Relaxed point defects in Ga2AlAsTe3 (Cc)

Each is one defect in a periodic cell, named by the atoms that it adds and removes. Nearby atoms may have rearranged, and its site needn't be the most stable one. Unless it was free, the lattice is the bulk crystal's, which may come from another functional.

One interstitial As atom (Al8As9Ga16Te24, charge -1), loosely relaxed in r2SCAN:
57
Lattice="0.002 0 11.6489 8.3252 -8.4131 -5.8209 8.3252 8.4131 -5.8209" pbc="T T T"
Te 14.704 -1.064 -10.237
Te 12.665 1.055 -7.344
Te 11.626 -2.266 -6.131
Al 12.515 3.174 -5.939
Te 14.461 -0.986 -4.463
As 10.377 -5.294 -4.44
Te 6.259 -5.391 -4.287
Te 10.402 3.033 -4.311
Te 10.073 -0.812 -4.012
Al 10.427 -3.234 -3.074
Al 6.392 5.168 -3.072
Ga 6.137 -3.126 -2.911
Ga 6.265 1.145 -2.915
Ga 14.672 1.16 -2.885
Ga 10.332 5.278 -2.898
As 4.337 4.347 -2.127
Te 8.151 -7.5 -1.611
Te 12.346 0.949 -1.555
As 4.099 -3.224 -1.514
As 12.418 -3.178 -1.525
Te 3.984 0.831 -1.55
As 8.316 5.238 -1.502
Te 8.311 -3.15 -1.395
Te 8.344 1.012 -1.399
Ga 4.082 3.078 -0.062
Al 8.342 3.214 -0.098
Ga 8.213 -5.399 -0.006
Ga 4.261 -1.278 -0.005
Ga 12.582 -1.237 0.014
Ga 12.403 3.064 0.021
Ga 8.429 7.215 0
Te 1.949 -1.04 1.331
As 6.172 -5.321 1.396
Te 6.35 -1.121 1.443
Te 10.308 -1.084 1.394
As 10.36 3.104 1.403
Te 10.341 -5.334 1.496
Te 6.23 3.059 1.519
Al 6.235 -3.289 2.791
Al 10.436 5.149 2.788
Ga 10.544 1.112 2.894
Ga 2.157 1.154 2.908
Ga 6.137 5.29 2.917
Ga 10.416 -3.073 3.171
Te 8.207 0.914 4.181
Te 8.468 -7.385 4.339
As 8.203 -3.219 4.3
Te 4.281 1.029 4.329
Te 4.164 -3.102 4.445
Te 8.334 5.305 4.425
Al 8.36 -5.219 5.715
Al 4.152 3.19 5.722
Ga 8.272 -1.241 5.799
Ga 8.235 3.01 5.765
Te 5.967 -1.018 7.135
As 6.234 3.104 7.168
Te 2.187 -1.072 7.273

One interstitial As atom (Al8As9Ga16Te24, charge -3), loosely relaxed in r2SCAN:
57
Lattice="0.002 0 11.6489 8.3252 -8.4131 -5.8209 8.3252 8.4131 -5.8209" pbc="T T T"
Te 14.614 -1.036 -10.17
Te 12.537 1.076 -7.266
Te 12.481 -3.115 -7.161
Al 12.535 3.299 -5.976
Ga 8.408 -1.162 -5.833
Te 14.382 -0.913 -4.474
As 10.365 -5.229 -4.369
Te 10.513 -1.068 -4.374
Te 6.261 -5.307 -4.285
Te 10.454 3.131 -4.325
Ga 6.729 1.255 -3.119
Al 10.424 -3.218 -2.965
Al 6.224 5.172 -3.001
Ga 6.178 -3.021 -2.9
Ga 14.62 1.258 -2.891
Ga 10.26 5.293 -2.773
Te 8.107 -7.405 -1.552
Te 12.333 1.006 -1.592
Te 8.977 1.1 -1.607
As 4.11 -3.104 -1.544
As 12.439 -3.073 -1.464
Te 3.309 0.838 -1.543
As 8.179 5.173 -1.455
Te 8.34 -3.002 -1.309
As 6.051 1.436 -0.885
Al 8.077 3.071 -0.125
Ga 8.222 -5.286 0.038
Ga 4.074 -1.133 0.025
Ga 4.178 2.96 0.032
Ga 8.355 7.198 0.002
Ga 12.493 -1.129 0.055
Ga 12.318 3.082 0.091
Te 10.166 -0.917 1.342
As 6.168 -5.2 1.412
As 10.218 3.187 1.402
Te 10.442 -5.29 1.538
Te 1.814 -1.013 1.499
Te 6.234 -1.032 1.492
Te 6.316 3.242 1.888
Al 10.426 5.201 2.815
Al 6.236 -3.204 2.855
Ga 10.447 1.258 2.915
Ga 10.344 -3.034 2.952
Ga 2.094 1.219 2.953
Ga 6.244 5.511 3.085
Te 8.147 1.008 4.238
Te 8.408 -7.339 4.348
As 8.28 -3.149 4.318
Te 4.189 1.061 4.422
Te 4.155 -3.072 4.524
Te 8.463 5.547 4.575
Al 4.218 3.275 5.705
Al 8.397 -5.165 5.76
Ga 8.283 3.201 5.757
Te 6.082 -0.913 7.11
As 6.257 3.227 7.136
Te 2.154 -1.041 7.247

One interstitial As atom (Al8As9Ga16Te24, charge +2, atomic moments summing to 0.6 μB), loosely relaxed in r2SCAN:
57
Lattice="0.002 0 11.6489 8.3252 -8.4131 -5.8209 8.3252 8.4131 -5.8209" pbc="T T T"
Te 14.702 -1.041 -10.196
Te 12.624 1.048 -7.276
Te 12.497 -3.031 -7.197
Ga 8.598 -1.161 -5.857
Al 12.524 3.217 -5.912
Te 14.329 -0.955 -4.471
As 10.374 -5.252 -4.381
Te 6.336 -0.995 -4.418
Te 6.254 -5.362 -4.268
Te 10.632 -1.024 -4.346
Te 10.434 3.037 -4.259
Al 10.453 -3.2 -2.995
Al 6.253 5.187 -3.046
Ga 6.166 -3.148 -2.864
Ga 14.672 1.212 -2.866
Ga 10.325 5.285 -2.881
Ga 6.443 1.193 -2.83
Te 8.116 -7.331 -1.606
Te 12.342 1.008 -1.567
As 4.133 -3.132 -1.476
As 12.454 -3.113 -1.484
Te 4.09 0.962 -1.534
As 8.253 5.215 -1.522
Te 8.334 -3.004 -1.358
Te 8.535 1.058 -1.416
Ga 8.155 7.257 -0.189
Ga 8.186 -5.232 0.038
Ga 12.584 -1.142 0.043
Ga 4.061 3.146 0.008
Ga 12.417 3.099 0.027
Al 8.354 3.216 -0.05
Ga 4.257 -1.199 0.071
Te 1.902 -1.019 1.333
Te 10.253 -0.947 1.333
As 10.378 3.153 1.418
Te 10.387 -5.272 1.524
As 6.174 -5.224 1.457
Te 6.359 -1.003 1.485
Te 6.217 3.056 1.577
Al 6.28 -3.175 2.85
Ga 10.315 -3.036 2.943
Ga 2.075 1.143 2.878
Ga 10.53 1.185 2.934
Al 10.465 5.095 2.892
Ga 6.154 5.335 2.93
As 8.301 -3.13 4.346
Te 8.212 1.009 4.259
Te 8.441 -7.337 4.419
Te 4.253 0.986 4.381
Te 4.148 -3.037 4.501
Te 8.333 5.373 4.477
Al 4.21 3.293 5.749
Al 8.36 -5.156 5.754
Ga 8.269 3.102 5.859
As 3.709 0.373 6.985
As 6.218 3.125 7.246
Te 1.597 -0.972 7.556

One interstitial Ga atom (Al8As8Ga17Te24, charge +3), loosely relaxed in r2SCAN:
57
Lattice="0.002 0 11.6489 8.3252 -8.4131 -5.8209 8.3252 8.4131 -5.8209" pbc="T T T"
Te 12.548 1.032 -7.299
Te 12.421 -3.006 -7.194
Al 12.442 3.197 -5.93
Te 14.326 -0.967 -4.5
As 10.3 -5.249 -4.42
Te 10.425 -1.011 -4.367
Te 6.221 -5.42 -4.295
Te 10.339 3.017 -4.279
Al 10.348 -3.208 -3.028
Al 6.177 5.232 -3.031
Ga 10.141 5.3 -2.984
Ga 6.075 -3.237 -2.853
Ga 14.581 1.194 -2.902
Ga 6.233 1.308 -2.839
Te 8.091 -7.389 -1.594
Te 3.925 1.014 -1.57
Te 12.249 0.983 -1.594
As 4.044 -3.16 -1.489
As 12.364 -3.153 -1.527
Te 8.366 1.034 -1.486
As 8.187 5.237 -1.506
Te 8.252 -3.038 -1.369
Al 8.286 3.191 -0.111
Ga 8.226 7.245 -0.093
Ga 8.172 -5.287 0.022
Ga 4.209 -1.166 -0.009
Ga 12.514 -1.189 0.006
Ga 4.002 3.149 -0.006
Ga 12.34 2.984 0.105
Te 1.858 -0.998 1.275
Te 10.19 -0.993 1.311
As 6.122 -5.26 1.402
Te 6.286 -0.975 1.449
Te 14.63 -1.032 1.413
As 10.281 3.127 1.413
Te 6.173 3.077 1.526
Te 10.348 -5.387 1.55
Al 6.31 -3.183 2.714
Ga 2.008 1.151 2.831
Ga 10.29 -3.099 2.902
Ga 10.448 1.144 2.921
Al 10.378 5.098 2.862
Ga 6.085 5.326 2.909
Te 8.105 1.013 4.217
Te 4.26 1.101 4.222
Te 4.085 -3.205 4.345
As 8.241 -3.178 4.283
Te 8.352 -7.393 4.355
Te 8.259 5.378 4.448
Al 8.319 -5.207 5.693
Ga 8.461 -1.175 5.688
Ga 3.987 -0.974 5.793
Ga 8.188 3.104 5.829
Al 4.116 3.288 5.773
As 6.138 3.184 7.219
Te 6.185 -1.006 7.254
Te 1.953 -0.968 7.39

One interstitial Ga atom (Al8As8Ga17Te24, charge +1), loosely relaxed in r2SCAN:
57
Lattice="0.002 0 11.6489 8.3252 -8.4131 -5.8209 8.3252 8.4131 -5.8209" pbc="T T T"
Te 14.611 -0.974 -10.169
Te 12.574 1.025 -7.269
Te 12.469 -3.021 -7.153
Al 12.505 3.188 -5.904
Ga 8.399 -1.148 -5.822
As 10.332 -5.258 -4.399
Te 14.385 -0.975 -4.45
Te 10.465 -1.014 -4.333
Te 10.394 3.082 -4.263
Te 6.228 -5.204 -4.191
Ga 6.274 1.274 -3.074
Al 10.483 -3.216 -3.031
Al 6.237 5.264 -2.989
Ga 6.112 -2.86 -2.763
Ga 14.642 1.163 -2.837
Ga 10.278 5.316 -2.848
Te 4.042 0.988 -1.553
Te 8.471 1.161 -1.619
Te 8.111 -7.449 -1.529
As 12.429 -3.104 -1.491
Te 12.323 1.039 -1.513
As 8.233 5.265 -1.461
As 4.032 -3.174 -1.444
Te 8.437 -3.276 -1.318
Ga 6.751 -0.898 -1.002
Ga 12.519 -1.145 0.037
Ga 4.044 3.119 0.026
Al 8.312 3.259 -0.037
Ga 4.015 -1.22 0.072
Ga 12.41 3.138 0.092
Ga 8.383 7.223 0.054
Ga 8.276 -5.457 0.161
As 6.181 -5.295 1.45
Te 1.766 -0.96 1.411
Te 10.199 -0.984 1.37
As 10.334 3.148 1.439
Te 6.213 3.058 1.583
Te 10.463 -5.408 1.653
Te 6.098 -0.969 1.669
Al 10.389 5.194 2.825
Al 6.27 -3.293 2.867
Ga 10.474 1.182 2.948
Ga 10.301 -3.108 2.96
Ga 2.099 1.214 2.97
Ga 6.153 5.337 2.967
Te 8.156 1.032 4.269
Te 8.425 -7.341 4.412
As 8.268 -3.141 4.355
Te 4.202 1.08 4.4
Te 4.148 -3.042 4.474
Te 8.319 5.415 4.478
Al 4.141 3.276 5.719
Al 8.304 -5.165 5.777
Ga 8.232 3.157 5.837
Te 6.041 -0.917 7.047
As 6.167 3.28 7.19
Te 2.176 -1.048 7.285

One interstitial Al atom (Al9As8Ga16Te24, charge +3), relaxed in r2SCAN:
57
Lattice="0.002 0 11.6489 8.3252 -8.4131 -5.8209 8.3252 8.4131 -5.8209" pbc="T T T"
Te 12.547 1.025 -7.295
Te 12.423 -3.01 -7.186
Al 12.446 3.196 -5.934
Te 14.328 -0.969 -4.489
As 10.301 -5.243 -4.417
Te 10.428 -1.007 -4.364
Te 6.224 -5.428 -4.289
Te 10.349 3.016 -4.276
Al 10.351 -3.204 -3.023
Al 6.17 5.233 -3.037
Ga 10.12 5.303 -2.998
Ga 14.589 1.196 -2.897
Ga 6.074 -3.246 -2.842
Ga 6.231 1.322 -2.828
Te 8.074 -7.383 -1.601
Te 3.916 1.017 -1.57
Te 12.251 0.983 -1.597
As 4.043 -3.153 -1.481
As 12.368 -3.147 -1.523
Te 8.371 1.021 -1.493
As 8.175 5.237 -1.509
Te 8.253 -3.029 -1.364
Al 8.283 3.185 -0.118
Ga 8.212 7.247 -0.102
Ga 8.164 -5.284 0.023
Ga 4.21 -1.156 -0.005
Ga 12.517 -1.184 0.014
Ga 4.009 3.145 0.001
Ga 12.337 2.97 0.115
Te 1.842 -0.998 1.258
Te 10.184 -0.999 1.306
As 6.118 -5.256 1.409
Te 6.299 -0.963 1.44
Te 14.641 -1.029 1.411
As 10.273 3.121 1.414
Te 10.341 -5.386 1.549
Te 6.182 3.065 1.529
Al 6.323 -3.173 2.707
Ga 1.99 1.146 2.819
Ga 10.295 -3.1 2.903
Ga 10.452 1.135 2.918
Al 10.382 5.094 2.863
Ga 6.089 5.316 2.909
Te 8.109 1.021 4.214
Te 4.238 1.103 4.226
Te 4.082 -3.224 4.324
As 8.248 -3.177 4.285
Te 8.365 -7.392 4.352
Te 8.264 5.39 4.446
Al 8.319 -5.208 5.694
Ga 8.473 -1.169 5.682
Al 3.995 -0.993 5.791
Ga 8.195 3.113 5.826
Al 4.116 3.292 5.777
As 6.142 3.186 7.215
Te 6.195 -1.002 7.273
Te 1.943 -0.974 7.388

Te in place of one Ga atom (Al8As8Ga15Te25, charge +1), relaxed in r2SCAN:
56
Lattice="0.002 0 11.6489 8.3252 -8.4131 -5.8209 8.3252 8.4131 -5.8209" pbc="T T T"
Te 14.646 -1.001 -10.114
Te 12.587 1.06 -7.272
Te 12.479 -2.964 -7.163
Ga 8.39 -1.186 -5.779
Al 12.491 3.168 -5.824
Te 14.384 -1.001 -4.453
As 10.347 -5.29 -4.381
Te 10.5 -1.045 -4.355
Te 6.237 -5.374 -4.286
Te 10.367 3.036 -4.233
Al 10.437 -3.234 -3.016
Al 6.256 5.188 -2.984
Ga 6.206 -3.11 -2.927
Ga 14.646 1.139 -2.853
Ga 6.342 1.227 -2.944
Ga 10.242 5.279 -2.819
Te 3.91 1.302 -1.849
As 4.129 -3.294 -1.554
Te 12.315 0.999 -1.553
Te 8.104 -7.412 -1.5
As 12.427 -3.156 -1.479
Te 8.339 -3.073 -1.372
Te 8.374 1.001 -1.422
As 8.221 5.227 -1.421
Al 8.314 3.181 -0.061
Ga 12.58 -1.17 0.02
Ga 12.375 3.115 0.029
Ga 4.048 3.18 0.017
Ga 8.192 -5.301 0.061
Te 4.259 -1.074 0.059
Ga 8.374 7.224 0.054
Te 10.262 -0.98 1.376
As 10.335 3.139 1.434
As 6.174 -5.292 1.479
Te 10.4 -5.338 1.549
Te 6.671 -1.158 1.492
Te 1.512 -1.021 1.475
Te 6.202 3.018 1.564
Al 10.383 5.195 2.797
Al 6.292 -3.293 2.903
Ga 6.126 5.286 2.939
Ga 10.314 -3.094 2.967
Ga 2.075 1.162 2.972
Ga 10.467 1.185 2.959
Te 4.223 0.998 4.35
Te 8.148 0.979 4.272
Te 8.442 -7.4 4.379
As 8.294 -3.175 4.387
Te 4.141 -3.024 4.467
Te 8.308 5.359 4.46
Al 8.367 -5.225 5.749
Al 4.18 3.197 5.702
Ga 8.233 3.105 5.836
Te 6.059 -0.976 7.173
As 6.193 3.181 7.208
Te 2.187 -1.048 7.267

Te in place of one Al atom (Al7As8Ga16Te25, charge +3), relaxed in r2SCAN:
56
Lattice="0.002 0 11.6489 8.3252 -8.4131 -5.8209 8.3252 8.4131 -5.8209" pbc="T T T"
Te 14.678 -1.027 -10.215
Te 12.688 1.307 -7.545
Te 12.511 -3.01 -7.192
Al 12.514 3.345 -5.846
Ga 8.348 -1.134 -5.73
Te 14.228 -1.07 -4.603
Te 10.5 -0.994 -4.392
As 10.492 -5.257 -4.281
Te 10.423 2.989 -4.245
Te 5.913 -5.638 -3.821
Al 10.401 -3.131 -2.962
Ga 14.697 1.016 -3.04
Al 6.279 5.198 -3.036
Ga 6.362 1.142 -2.877
Ga 6.076 -3.123 -2.783
Ga 10.339 5.256 -2.849
Te 12.455 0.997 -1.554
Te 8.163 -7.383 -1.513
As 12.423 -3.142 -1.49
Te 4.057 0.998 -1.52
As 8.274 5.246 -1.502
As 4.047 -3.052 -1.409
Te 8.46 1.028 -1.434
Te 8.289 -3.018 -1.337
Al 8.279 3.215 -0.105
Ga 12.571 -1.177 0.012
Ga 4.127 3.136 -0.01
Ga 8.225 7.217 -0.032
Ga 8.253 -5.258 0.072
Ga 4.247 -1.116 0.121
Ga 12.322 3.055 0.107
Te 10.235 -0.943 1.309
Te 1.903 -1.021 1.387
As 10.251 3.228 1.426
As 6.203 -5.288 1.458
Te 10.459 -5.301 1.541
Te 6.369 -1.068 1.538
Te 6.232 3.018 1.583
Al 6.202 -3.256 2.861
Ga 10.405 -3.054 2.885
Ga 10.372 1.229 2.858
Ga 6.112 5.296 2.921
Ga 2.149 1.072 3.006
Al 10.348 5.186 2.951
Te 8.759 -7.795 3.76
As 8.316 -3.015 4.267
Te 8.156 0.994 4.281
Te 4.276 1.023 4.391
Te 8.243 5.35 4.539
Te 4.146 -3.069 4.584
Al 4.218 3.233 5.717
Te 8.326 -5.184 5.796
Ga 8.222 3.085 5.896
Te 6.006 -1.047 7.199
As 6.188 3.122 7.271
Te 1.853 -0.848 7.539

Te in place of one Al atom (Al7As8Ga16Te25, charge +1), loosely relaxed in r2SCAN:
56
Lattice="0.002 0 11.6489 8.3252 -8.4131 -5.8209 8.3252 8.4131 -5.8209" pbc="T T T"
Te 14.665 -1.039 -10.181
Te 12.485 -3.054 -7.162
Te 12.517 1.035 -7.222
Al 12.469 3.242 -5.885
Ga 8.353 -1.156 -5.821
Te 14.31 -1.002 -4.509
Te 10.465 -1.096 -4.397
As 10.624 -5.385 -4.232
Te 10.391 3.025 -4.23
Te 5.876 -5.605 -3.965
Al 10.437 -3.251 -2.996
Al 6.265 5.196 -2.987
Ga 6.083 -3.191 -2.855
Ga 6.35 1.131 -2.9
Ga 14.664 1.148 -2.946
Ga 10.306 5.284 -2.86
Te 4.026 1.007 -1.575
Te 12.381 1.002 -1.574
Te 8.189 -7.402 -1.544
As 4.051 -3.132 -1.453
As 12.437 -3.14 -1.482
As 8.268 5.266 -1.465
Te 8.303 -3.07 -1.397
Te 8.444 1.034 -1.445
Al 8.322 3.214 -0.092
Ga 8.24 -5.277 0.037
Ga 12.579 -1.158 0.011
Ga 4.182 -1.148 0.022
Ga 4.177 3.079 0.028
Ga 8.306 7.245 0.019
Ga 12.325 3.083 0.066
Te 10.257 -0.925 1.304
As 6.179 -5.265 1.408
Te 1.895 -0.992 1.397
Te 6.299 -1.018 1.419
As 10.28 3.189 1.433
Te 10.449 -5.284 1.516
Te 6.288 3.039 1.6
Al 6.178 -3.193 2.74
Ga 10.377 -3.033 2.866
Ga 10.434 1.212 2.938
Al 10.372 5.193 2.882
Ga 6.138 5.32 2.943
Ga 2.258 1.052 3.069
Te 8.657 -7.431 4.043
As 8.247 -2.93 4.091
Te 8.127 1.027 4.267
Te 4.147 -3.065 4.506
Te 4.319 0.947 4.54
Te 8.287 5.365 4.519
Al 4.234 3.229 5.719
Te 8.298 -5.07 5.833
Ga 8.216 3.108 5.89
Te 6.054 -1.068 7.198
As 6.192 3.141 7.285
Te 1.918 -0.873 7.539

Te in place of one Al atom (Al7As8Ga16Te25, charge +2, atomic moments summing to 0.6 μB), relaxed in r2SCAN:
56
Lattice="0.002 0 11.6489 8.3252 -8.4131 -5.8209 8.3252 8.4131 -5.8209" pbc="T T T"
Te 14.677 -1.036 -10.2
Te 12.599 1.16 -7.379
Te 12.496 -3.027 -7.178
Al 12.486 3.289 -5.865
Te 8.301 -5.109 -5.805
Ga 8.348 -1.151 -5.788
Te 14.26 -1.043 -4.563
Te 10.475 -1.043 -4.4
As 10.568 -5.322 -4.254
Te 10.4 3.003 -4.236
Te 5.896 -5.624 -3.898
Al 10.422 -3.189 -2.981
Ga 14.69 1.074 -2.998
Al 6.273 5.198 -3.008
Ga 6.36 1.135 -2.892
Ga 10.325 5.269 -2.854
Ga 6.078 -3.161 -2.827
Te 12.422 0.997 -1.569
Te 8.181 -7.39 -1.531
As 12.43 -3.141 -1.485
Te 4.052 1.006 -1.543
As 8.274 5.254 -1.481
As 4.05 -3.094 -1.432
Te 8.295 -3.042 -1.372
Te 8.453 1.032 -1.439
Al 8.303 3.213 -0.094
Ga 12.579 -1.167 0.01
Ga 4.156 3.114 0.009
Ga 8.255 7.234 -0.01
Ga 8.24 -5.264 0.054
Ga 4.22 -1.133 0.067
Ga 12.325 3.059 0.09
Te 10.248 -0.932 1.305
As 6.186 -5.277 1.434
Te 1.901 -1.01 1.389
As 10.267 3.213 1.432
Te 10.454 -5.287 1.521
Te 6.331 -1.036 1.484
Te 6.26 3.024 1.595
Al 6.192 -3.223 2.798
Ga 10.393 -3.042 2.872
Ga 10.402 1.223 2.9
Al 10.356 5.191 2.927
Ga 6.124 5.305 2.933
Ga 2.208 1.06 3.032
Te 8.73 -7.624 3.877
As 8.284 -2.979 4.171
Te 8.14 1.013 4.273
Te 4.148 -3.075 4.548
Te 4.296 0.984 4.467
Te 8.262 5.363 4.537
Al 4.23 3.232 5.719
Ga 8.215 3.098 5.893
Te 6.03 -1.057 7.194
As 6.191 3.134 7.282
Te 1.846 -0.835 7.573

As in place of one Al atom (Al7As9Ga16Te24, charge +2), relaxed in r2SCAN:
56
Lattice="0.002 0 11.6489 8.3252 -8.4131 -5.8209 8.3252 8.4131 -5.8209" pbc="T T T"
Te 14.66 -1.062 -10.23
Te 12.724 1.298 -7.576
Te 12.518 -3.019 -7.173
Al 12.512 3.315 -5.873
Ga 8.38 -1.183 -5.747
Te 14.383 -0.972 -4.463
As 10.356 -5.296 -4.395
Te 10.519 -1.028 -4.389
Te 10.418 2.99 -4.256
Te 6.031 -5.624 -3.956
Al 10.389 -3.198 -3.017
Al 6.275 5.182 -3.025
Ga 6.338 1.131 -2.894
Ga 14.665 1.168 -2.876
Ga 6.081 -3.141 -2.825
Ga 10.332 5.256 -2.846
Te 8.161 -7.416 -1.511
As 12.398 -3.166 -1.508
Te 4.03 0.983 -1.538
Te 8.438 1.023 -1.45
Te 12.358 0.995 -1.544
As 8.269 5.262 -1.49
As 4.058 -3.085 -1.438
Te 8.291 -3.043 -1.363
Al 8.283 3.215 -0.121
Ga 12.543 -1.2 0.005
Ga 4.079 3.116 -0.014
Ga 8.381 7.218 0.043
Ga 8.244 -5.281 0.054
Ga 4.245 -1.143 0.087
Ga 12.323 3.063 0.091
Te 10.23 -0.986 1.348
As 6.194 -5.266 1.445
Te 1.905 -1.041 1.374
As 10.259 3.203 1.416
Te 10.441 -5.343 1.544
Te 6.352 -1.053 1.524
Te 6.214 3.04 1.557
Al 6.227 -3.243 2.856
Ga 10.38 -3.106 2.933
Ga 10.4 1.216 2.861
Al 10.379 5.21 2.873
Ga 6.115 5.299 2.934
Ga 2.118 1.093 2.957
Te 8.571 -7.267 4.31
As 8.307 -3.123 4.32
Te 4.267 1.042 4.324
Te 8.175 0.975 4.287
Te 8.274 5.34 4.495
Te 4.158 -3.07 4.555
Al 4.197 3.214 5.706
As 8.267 -5.148 5.818
Ga 8.219 3.09 5.883
Te 6.033 -1.051 7.165
As 6.178 3.116 7.256
Te 2.051 -0.939 7.45

As in place of one Al atom (Al7As9Ga16Te24, charge +1, atomic moments summing to 0.6 μB), relaxed in r2SCAN:
56
Lattice="0.002 0 11.6489 8.3252 -8.4131 -5.8209 8.3252 8.4131 -5.8209" pbc="T T T"
Te 14.654 -1.05 -10.21
Te 12.597 1.112 -7.345
Te 12.504 -3.033 -7.171
Al 12.486 3.258 -5.882
Ga 8.382 -1.18 -5.78
As 10.437 -5.3 -4.381
Te 10.508 -1.038 -4.387
Te 14.398 -0.965 -4.444
Te 10.397 3.023 -4.241
Te 5.988 -5.554 -4.021
Al 10.41 -3.212 -3.02
Al 6.269 5.191 -3.013
Ga 6.082 -3.155 -2.855
Ga 6.334 1.136 -2.9
Ga 14.658 1.2 -2.868
Ga 10.321 5.281 -2.847
Te 4.022 0.984 -1.551
Te 12.345 1.003 -1.552
Te 8.162 -7.414 -1.532
As 12.41 -3.155 -1.498
As 4.059 -3.125 -1.451
As 8.263 5.268 -1.482
Te 8.297 -3.054 -1.383
Te 8.427 1.032 -1.446
Al 8.307 3.22 -0.106
Ga 8.235 -5.286 0.04
Ga 12.547 -1.182 0.01
Ga 4.121 3.102 0.001
Ga 8.383 7.229 0.037
Ga 4.221 -1.166 0.057
Ga 12.32 3.079 0.087
Te 10.235 -0.975 1.342
As 6.185 -5.257 1.429
Te 1.9 -1.017 1.377
As 10.268 3.171 1.435
Te 10.43 -5.347 1.54
Te 6.331 -1.041 1.483
Te 6.249 3.044 1.573
Al 6.233 -3.223 2.823
Ga 10.367 -3.097 2.913
Ga 10.425 1.195 2.917
Al 10.389 5.197 2.851
Ga 6.13 5.307 2.944
Ga 2.151 1.118 2.963
Te 8.54 -7.265 4.328
As 8.299 -3.089 4.268
Te 8.145 0.989 4.282
Te 4.272 1.033 4.368
Te 4.161 -3.071 4.524
Te 8.293 5.351 4.491
Al 4.198 3.221 5.715
As 8.293 -5.128 5.829
Ga 8.216 3.097 5.881
Te 6.052 -1.045 7.171
As 6.178 3.132 7.264
Te 2.107 -0.991 7.375

Ga in place of one Te atom (Al8As8Ga17Te23, charge +1), relaxed in r2SCAN:
56
Lattice="0.002 0 11.6489 8.3252 -8.4131 -5.8209 8.3252 8.4131 -5.8209" pbc="T T T"
Te 14.711 -1.058 -10.16
Te 12.6 1.052 -7.235
Te 12.516 -3.01 -7.131
Al 12.494 3.24 -5.894
Ga 8.413 -1.151 -5.76
Te 14.407 -0.98 -4.436
Te 6.215 -5.381 -4.262
As 10.307 -5.207 -4.309
As 6.212 3.12 -4.34
Te 10.464 -0.974 -4.249
Te 10.375 3.048 -4.23
Al 6.287 5.18 -2.972
Ga 6.009 -3.142 -2.9
Al 10.4 -3.147 -2.912
Ga 10.355 5.339 -2.898
Ga 6.2 1.138 -2.829
Ga 14.611 1.196 -2.847
Te 8.158 -7.471 -1.557
Te 3.829 1.123 -1.623
As 4.012 -3.139 -1.481
Te 12.28 1.007 -1.529
As 8.309 5.196 -1.478
As 12.408 -3.139 -1.409
Te 8.14 -3.081 -1.262
Te 8.084 0.72 -1.024
Ga 4.351 -1.028 -0.117
Al 8.318 3.182 -0.011
Ga 12.424 3.177 -0.024
Ga 8.192 -5.399 0.066
Ga 12.594 -1.15 0.066
Ga 4.02 3.156 0.077
Ga 8.4 7.183 0.05
Ga 6.65 -1.301 0.767
Te 2.051 -0.952 1.34
Te 10.287 -1.011 1.429
As 10.373 3.148 1.403
As 6.178 -5.241 1.456
Te 10.396 -5.358 1.551
Te 6.208 3.085 1.608
Al 6.5 -3.112 2.715
Al 10.376 5.174 2.813
Ga 10.365 -3.13 3.006
Ga 2.163 1.188 2.96
Ga 10.519 1.198 2.955
Ga 6.11 5.339 3
Te 4.278 -2.976 4.338
Te 8.171 0.98 4.252
Te 8.386 -7.368 4.413
As 8.334 -3.139 4.398
Te 4.282 1.036 4.376
Te 8.3 5.363 4.494
Al 8.338 -5.189 5.777
Al 4.208 3.198 5.769
Ga 8.216 3.097 5.861
Te 6.062 -0.996 7.191
Te 2.195 -1.074 7.268

Ga in place of one Te atom (Al8As8Ga17Te23, charge +3), relaxed in r2SCAN:
56
Lattice="0.002 0 11.6489 8.3252 -8.4131 -5.8209 8.3252 8.4131 -5.8209" pbc="T T T"
Te 14.529 -0.977 -10.148
Te 12.532 1.026 -7.27
Te 12.433 -3.005 -7.158
Al 12.448 3.191 -5.898
Ga 8.354 -1.116 -5.754
Te 14.373 -1.004 -4.457
As 10.32 -5.241 -4.336
Te 10.466 -0.977 -4.336
Te 6.217 -5.418 -4.219
Te 10.342 3.037 -4.237
Al 10.444 -3.158 -3.009
Al 6.212 5.227 -2.986
Ga 6.061 -3.16 -2.894
Ga 6.229 1.197 -2.945
Ga 10.285 5.304 -2.884
Ga 14.63 1.099 -2.823
Te 8.137 -7.454 -1.561
As 12.402 -3.154 -1.468
Te 4.024 1.003 -1.487
Te 12.259 1.036 -1.548
As 8.24 5.282 -1.494
As 4.118 -3.131 -1.402
Te 8.364 1.003 -1.418
Te 8.25 -3.132 -1.33
Ga 12.501 -1.156 -0.04
Al 8.321 3.294 -0.018
Ga 8.246 -5.417 0.103
Ga 4.563 -1.123 0.053
Ga 12.369 3.097 0.108
Ga 4.034 3.168 0.073
Ga 8.386 7.225 0.063
Ga 7.325 -0.897 0.26
As 6.16 -5.34 1.421
Te 2.205 -0.973 1.39
Te 10.091 -1.002 1.416
As 10.32 3.203 1.489
Te 10.42 -5.424 1.604
Te 6.218 3.072 1.589
Al 10.404 5.268 2.898
Ga 10.273 -3.182 2.973
Ga 2.166 1.199 2.99
Ga 10.398 1.227 2.99
Ga 6.151 5.334 2.998
Al 6.257 -3.691 3.177
Te 8.073 1.009 4.264
Te 8.422 -7.402 4.415
As 8.274 -3.148 4.419
Te 4.283 1.038 4.389
Te 4.131 -3.004 4.518
Te 8.298 5.43 4.546
Al 4.176 3.215 5.746
Al 8.331 -5.239 5.798
Ga 8.186 3.142 5.853
Te 6.036 -1.01 7.198
Te 2.191 -1.024 7.279
As 6.166 3.194 7.266
